Relaxed structures: Fm-3m RbI(110) on Immm CsS(101)

2 cells of RbI(110) on 2 of CsS(101), with [001] along [010]; the film is strained by +0.2% and −0.8% in the plane and +0.5% along its normal. The learned potential PET-MAD placed the film on the substrate, for up to three pairs of terminations. DFT then relaxed up to 6 Å on each side of the interface, with the rest of the substrate held and the rest of the film rigid, and the same atoms of each slab alone.

The interface (20 Cs, 14 I, 14 Rb and 20 S atoms), relaxed in r2SCAN+rVV10:
68
Lattice="4.2618 5.9651 0 -8.349 5.9651 0 0 0 51.2" pbc="T T F"
Cs -6.675 4.771 6.563
Cs -0.369 4.771 6.563
S 1.467 2.15 7.682
S -3.601 3.867 7.667
S 2.705 3.867 7.667
S -0.577 8.115 7.682
Cs -1.696 1.216 8.834
Cs -3.74 7.181 8.834
Cs -4.605 3.295 10.93
Cs 1.7 3.295 10.93
S -1.478 2.35 12.113
S -4.746 6.602 12.113
S 1.559 6.602 12.113
S -3.522 8.315 12.113
Cs -7.921 5.659 13.288
Cs -1.615 5.659 13.288
Cs -2.521 1.801 15.381
Cs -4.564 7.766 15.381
S 0.61 0.858 16.557
S -2.658 5.11 16.557
S 3.648 5.11 16.557
S -1.434 6.823 16.557
Cs -5.832 4.167 17.732
Cs 0.473 4.167 17.732
Cs -0.432 0.309 19.825
Cs -2.476 6.274 19.825
S -0.569 3.618 21.001
S -5.651 5.331 21.001
S 0.655 5.331 21.001
S -2.613 9.583 21.001
Cs -3.709 2.708 22.145
Cs -5.806 8.593 22.11
Cs -0.347 4.724 24.302
Cs -6.625 4.775 24.301
S -0.381 8.11 25.334
S -5.557 9.652 25.283
S -3.477 3.883 25.634
S -6.85 8.022 25.674
Cs 2.46 6.817 26.613
Cs -3.458 7.375 26.604
Rb -3.2 3.765 28.974
Rb -6.7 7.642 29.019
I -0.702 6.527 29.184
I -4.268 10.371 29.192
I -0.723 2.553 31.568
I -4.773 5.685 31.579
Rb 1.572 5.458 31.67
Rb -2.522 8.542 31.671
Rb -2.67 4.05 34.235
Rb -6.844 7.033 34.235
I -0.539 7.033 34.235
I -4.713 10.015 34.235
I -0.582 2.559 36.836
I -4.757 5.542 36.836
Rb 1.549 5.542 36.836
Rb -2.626 8.524 36.836
Rb -2.67 4.05 39.436
Rb -6.844 7.033 39.436
I -0.539 7.033 39.436
I -4.713 10.015 39.436
I -0.578 2.571 42.077
I -4.752 5.554 42.077
Rb 1.557 5.551 42.068
Rb -2.617 8.533 42.068
Rb -2.668 4.055 44.532
Rb -6.842 7.038 44.532
I -0.537 7.043 44.609
I -4.711 10.025 44.609

The strained slab of Fm-3m RbI(110) alone (14 I and 14 Rb atoms), relaxed in r2SCAN+rVV10:
28
Lattice="4.2618 5.9651 0 -8.349 5.9651 0 0 0 28.8" pbc="T T F"
I -0.54 7.029 6.624
I -4.714 10.012 6.622
Rb -2.677 4.038 6.708
Rb -6.847 7.026 6.704
I -0.582 2.555 9.172
I -4.759 5.539 9.173
Rb 1.55 5.536 9.159
Rb -2.626 8.52 9.161
Rb -2.675 4.039 11.803
Rb -6.849 7.021 11.803
I -0.544 7.021 11.803
I -4.718 10.004 11.803
I -0.587 2.548 14.404
I -4.762 5.53 14.404
Rb 1.543 5.53 14.404
Rb -2.631 8.513 14.404
Rb -2.675 4.039 17.004
Rb -6.849 7.021 17.004
I -0.544 7.021 17.004
I -4.718 10.004 17.004
I -0.583 2.56 19.645
I -4.757 5.542 19.645
Rb 1.552 5.539 19.637
Rb -2.622 8.522 19.637
Rb -2.673 4.044 22.1
Rb -6.847 7.026 22.1
I -0.542 7.031 22.178
I -4.716 10.014 22.178
